Relaxed crystal structures

Hf3MnFe8 (R3m), relaxed in r2SCAN:
{"group": "R3m", "cell": {"a": 4.917, "c": 24.103}, "sites": [["Hf", "3a", 0, 0, 0], ["Hf", "3a", 0, 0, 0.1282], ["Hf", "3a", 0, 0, 0.5077], ["Mn", "3a", 0, 0, 0.629], ["Fe", "3a", 0, 0, 0.3156], ["Fe", "3a", 0, 0, 0.8157], ["Fe", "9b", 0.1673, 0.8327, 0.3985], ["Fe", "9b", 0.1672, 0.8328, 0.8996]]}

Ta3MnFe8 (P3m1), relaxed in r2SCAN:
{"group": "P3m1", "cell": {"a": 4.829, "c": 7.864}, "sites": [["Mn", "1b", "1/3", "2/3", 0.063], ["Ta", "1b", "1/3", "2/3", 0.4309], ["Ta", "1c", "2/3", "1/3", 0.5661], ["Ta", "1c", "2/3", "1/3", 0.9507], ["Fe", "1a", 0, 0, 0.0042], ["Fe", "1a", 0, 0, 0.5063], ["Fe", "3d", 0.8317, 0.1683, 0.2538], ["Fe", "3d", 0.1701, 0.8299, 0.7539]]}

Hf3MnFe8 (P3m1), relaxed in r2SCAN:
{"group": "P3m1", "cell": {"a": 4.921, "c": 8.026}, "sites": [["Mn", "1b", "1/3", "2/3", 0.063], ["Hf", "1b", "1/3", "2/3", 0.4276], ["Hf", "1c", "2/3", "1/3", 0.5676], ["Hf", "1c", "2/3", "1/3", 0.9526], ["Fe", "1a", 0, 0, 0.0061], ["Fe", "1a", 0, 0, 0.5061], ["Fe", "3d", 0.8325, 0.1675, 0.2537], ["Fe", "3d", 0.1691, 0.8309, 0.7566]]}
